Relaxed surfaces of CuTe2Ga4As3 (I-4m2)

Miller indices refer to the conventional cell with roughly a = 4.1 Å, c = 29.5 Å. A slab's termination, or an adsorbate's site, needn't be the most stable one. Unless it was free, the lattice is the bulk crystal's, which may come from another functional.

A (001) slab (3 As, 1 Cu, 4 Ga and 2 Te atoms), relaxed in r2SCAN+rVV10 with the first 4 atoms held:
10
Lattice="4.0748 0 0 0 4.0748 0 0 0 27.3419" pbc="T T F"
As 2.037 0 11.639
Ga 0 0 13.029
As 0 2.037 14.414
Ga 2.037 2.037 15.8
Cu 0 0 7.343
Te 0 2.037 8.552
Ga 2.037 2.037 10.29
As 2.037 0 17.16
Ga 0 0 18.588
Te 0 2.037 20.188

A (1 1 10) slab (15 As, 5 Cu, 20 Ga and 10 Te atoms), relaxed in r2SCAN+rVV10:
50
Lattice="5.7626 0 0 0 20.489 0 0 0 22.7602" pbc="T T F"
Te 4.371 10.285 6.688
Te 4.249 14.627 6.988
As 4.252 6.081 7.15
As 4.23 18.711 7.192
As 4.24 2.159 7.26
Cu 5.323 12.407 7.591
Ga 5.387 8.164 7.675
Ga 5.479 16.763 7.803
Ga 5.444 0.187 7.915
Ga 5.467 4.143 7.905
Cu 3.214 10.408 8.967
Te 1.556 12.39 9.101
Ga 2.994 6.115 9.266
Te 1.63 8.376 9.307
Ga 2.961 14.587 9.295
Ga 2.981 18.618 9.333
As 1.555 0.134 9.441
Ga 3.003 2.138 9.396
As 1.542 16.61 9.372
As 1.557 4.125 9.459
Te 4.419 10.391 11.246
Ga 0.123 12.562 11.299
As 4.407 14.557 11.301
Ga 0.064 16.579 11.349
Ga 0.064 0.088 11.411
Cu 0.154 8.333 11.38
As 4.375 18.578 11.38
As 4.407 2.11 11.46
Ga 0.123 4.105 11.461
Te 4.419 6.275 11.514
As 1.557 12.542 13.301
As 1.555 16.532 13.319
As 1.542 0.057 13.388
Ga 3.003 14.529 13.364
Ga 2.981 18.538 13.427
Ga 2.961 2.079 13.465
Te 1.63 8.291 13.453
Ga 2.994 10.551 13.494
Te 1.556 4.276 13.659
Cu 3.214 6.259 13.794
Ga 5.444 16.48 14.845
Ga 5.467 12.524 14.855
Ga 5.479 20.393 14.957
Ga 5.387 8.502 15.085
Cu 5.323 4.26 15.169
As 4.24 14.508 15.5
As 4.252 10.585 15.61
As 4.23 18.444 15.568
Te 4.249 2.04 15.773
Te 4.371 6.381 16.072

A (100) slab (18 As, 6 Cu, 24 Ga and 12 Te atoms), relaxed in r2SCAN+rVV10 with the first 20 atoms held:
60
Lattice="4.0748 0 0 0 29.1377 0 0 0 24.4469" pbc="T T F"
Cu 0 0 11.205
Te 2.037 1.487 11.205
Ga 0 5.899 11.205
As 2.037 7.284 11.205
Ga 0 11.438 11.205
Te 2.037 13.082 11.205
Ga 0 17.7 11.205
As 2.037 19.078 11.205
Ga 0 23.239 11.205
As 2.037 24.629 11.205
Ga 2.037 3.131 13.242
As 0 4.509 13.242
Ga 2.037 8.67 13.242
As 0 10.06 13.242
Cu 2.037 14.569 13.242
Te 0 16.056 13.242
Ga 2.037 20.467 13.242
As 0 21.853 13.242
Ga 2.037 26.007 13.242
Te 0 27.651 13.242
Te 2.037 13.154 6.628
Te 2.037 1.755 6.863
As 2.037 7.462 6.971
As 2.037 19.233 6.983
As 2.037 24.777 6.952
Cu 0 0.483 7.573
Ga 0 18.07 7.628
Ga 0 23.623 7.616
Ga 0 6.308 7.658
Ga 0 12.161 7.882
Cu 2.037 14.327 8.958
Ga 2.037 3.079 9.081
Ga 2.037 8.658 9.116
Te 0 15.959 9.143
Ga 2.037 20.433 9.14
Ga 2.037 25.969 9.112
Te 0 27.656 9.12
As 0 4.462 9.219
As 0 10.101 9.183
As 0 21.812 9.216
As 2.037 7.243 15.231
As 2.037 19.031 15.228
Te 2.037 1.39 15.304
Ga 0 5.864 15.307
Ga 0 11.4 15.335
Te 2.037 13.087 15.327
Ga 0 23.227 15.331
As 2.037 24.67 15.264
Ga 0 17.648 15.366
Cu 0 28.896 15.489
Ga 2.037 26.73 16.565
Ga 2.037 3.501 16.819
Ga 2.037 9.054 16.831
Ga 2.037 20.877 16.789
Cu 2.037 15.052 16.874
As 0 4.664 17.464
As 0 10.209 17.495
As 0 22.031 17.476
Te 0 16.324 17.584
Te 0 27.723 17.819

A (100) slab (18 As, 6 Cu, 24 Ga and 12 Te atoms), relaxed in r2SCAN+rVV10 with the first 20 atoms held:
60
Lattice="4.0748 0 0 0 29.1377 0 0 0 24.4469" pbc="T T F"
Cu 0 0 11.205
Te 2.037 1.487 11.205
Ga 0 5.899 11.205
As 2.037 7.284 11.205
Ga 0 11.438 11.205
Te 2.037 13.082 11.205
Ga 0 17.7 11.205
As 2.037 19.078 11.205
Ga 0 23.239 11.205
As 2.037 24.629 11.205
Ga 2.037 3.131 13.242
As 0 4.509 13.242
Ga 2.037 8.67 13.242
As 0 10.06 13.242
Cu 2.037 14.569 13.242
Te 0 16.056 13.242
Ga 2.037 20.467 13.242
As 0 21.853 13.242
Ga 2.037 26.007 13.242
Te 0 27.651 13.242
Te 2.037 13.15 6.692
Te 2.037 1.753 6.863
As 2.037 7.436 6.954
As 2.037 19.249 6.98
As 2.037 24.785 6.958
Cu 0 0.493 7.573
Ga 0 6.275 7.649
Ga 0 18.081 7.612
Ga 0 23.633 7.619
Ga 0 12.014 7.798
Cu 2.037 14.384 8.992
Ga 2.037 3.071 9.067
Ga 2.037 8.615 9.102
Te 0 15.973 9.134
Ga 2.037 20.437 9.145
Ga 2.037 25.987 9.115
Te 0 27.665 9.114
As 0 4.454 9.231
As 0 10.057 9.2
As 0 21.815 9.216
As 2.037 7.247 15.231
As 2.037 19.023 15.216
As 2.037 24.626 15.246
Te 2.037 1.404 15.312
Ga 0 5.868 15.302
Ga 0 11.418 15.332
Te 2.037 13.096 15.333
Ga 0 23.184 15.345
Ga 0 17.64 15.379
Cu 0 28.952 15.455
Ga 2.037 26.583 16.649
Ga 2.037 3.512 16.834
Ga 2.037 9.064 16.828
Ga 2.037 20.844 16.798
Cu 2.037 15.062 16.874
As 0 4.68 17.467
As 0 10.216 17.489
As 0 22.005 17.492
Te 0 16.322 17.584
Te 0 27.719 17.755
